Relaxed surfaces of Tm2B31C4 (P-3m1)

Miller indices refer to the conventional cell with roughly a = 5.6 Å, c = 10.9 Å. A slab's termination, or an adsorbate's site, needn't be the most stable one. Unless it was free, the lattice is the bulk crystal's, which may come from another functional.

A (0001) slab (31 B, 4 C and 2 Tm atoms), relaxed in r2SCAN:
37
Lattice="5.6115 0 0 -2.8058 4.8597 0 0 0 24.6907" pbc="T T F"
Tm 2.806 1.62 7.733
B 0 0.939 7.781
B -1.993 4.39 7.781
B 1.993 4.39 7.781
B 0 2.204 8.904
B -0.897 3.757 8.904
B 0.897 3.757 8.904
C 2.806 1.62 9.938
B 2.806 0.053 10.02
B 1.449 2.403 10.02
B 4.163 2.403 10.02
B 0 1.578 10.617
B -1.439 4.071 10.617
B 1.439 4.071 10.617
C 0 0 10.904
B -0.918 2.71 11.686
B 0.918 2.71 11.686
B 0 4.299 11.686
B 0 0 12.345
B 2.806 0.56 13.005
B 1.888 2.15 13.005
B 3.723 2.15 13.005
C 0 0 13.786
B 1.366 0.789 14.074
B 4.245 0.789 14.074
B 2.806 3.282 14.074
B -1.357 2.456 14.67
B 1.357 2.456 14.67
B 0 4.807 14.67
C 0 3.24 14.752
B 1.909 1.102 15.786
B 3.702 1.102 15.786
B 2.806 2.655 15.786
B 0.813 0.469 16.909
B 4.799 0.469 16.909
B 2.806 3.921 16.909
Tm 0 3.24 16.957
